Relaxed point defects in Sr3Ca2As2Te2 (R-3m)

Each is one defect in a periodic cell, named by the atoms that it adds and removes. Nearby atoms may have rearranged, and its site needn't be the most stable one. Unless it was free, the lattice is the bulk crystal's, which may come from another functional.

One Te vacancy (As14Ca14Sr21Te13), relaxed in r2SCAN+rVV10:
62
Lattice="11.8896 4.1187 0 -14.2676 -16.4747 0 9.5117 2.7458 -15.3065" pbc="T T T"
Te -2.397 -12.363 -13.414
Te 0.017 -8.248 -13.415
Te 4.757 -8.242 -13.408
Te 7.136 -4.098 -13.416
Te 9.506 0.002 -13.409
Te 14.268 0.001 -13.401
Te 16.649 4.122 -13.412
Sr -0.004 -10.986 -11.507
Sr 2.377 -6.866 -11.502
Sr 7.134 -6.856 -11.506
Sr 4.76 -2.745 -11.502
Sr 9.517 -2.75 -11.507
Sr 7.133 1.373 -11.496
Sr 11.887 1.375 -11.503
As -2.378 -9.611 -9.626
As 2.379 -9.612 -9.623
As 0.001 -5.493 -9.625
As 4.758 -5.489 -9.624
As 7.133 -1.373 -9.622
As 9.511 2.745 -9.621
As 14.268 2.748 -9.625
Ca -2.378 -12.356 -8.757
Ca 0.001 -8.239 -8.755
Ca 4.756 -8.234 -8.756
Ca 2.379 -4.118 -8.757
Ca 7.136 -4.117 -8.753
Ca 4.755 0 -8.753
Ca 9.512 -0.004 -8.756
Ca -2.379 -9.612 -6.535
Ca 2.382 -9.61 -6.536
Ca 0 -5.489 -6.537
Ca 4.753 -5.488 -6.534
Ca 2.381 -1.371 -6.533
Ca 7.134 -1.375 -6.534
Ca 9.511 2.745 -6.533
As -7.134 -12.351 -5.671
As -2.376 -12.357 -5.669
As 0.001 -8.237 -5.675
As 2.371 -4.112 -5.669
As 7.134 -4.126 -5.668
As 4.765 0.005 -5.667
As 9.512 -0.002 -5.671
Sr -4.756 -11.041 -3.778
Sr 0.01 -10.982 -3.804
Sr -2.381 -6.871 -3.804
Sr 2.374 -6.857 -3.804
Sr -0.049 -2.718 -3.78
Sr 4.757 -2.746 -3.802
Sr 7.184 1.402 -3.779
Te -9.497 -13.727 -1.908
Te -7.126 -9.618 -1.909
Te -2.38 -9.623 -1.91
Te -0.008 -5.483 -1.909
Te 2.366 -1.375 -1.909
Te 7.137 -1.361 -1.907
Sr -7.101 -12.372 -0.024
Sr -4.752 -8.233 -0.001
Sr 0 -8.237 -0.002
Sr -2.378 -4.083 -0.025
Sr 2.38 -4.123 -0.001
Sr 4.749 0.001 -0.001
Sr 11.86 4.101 -0.025
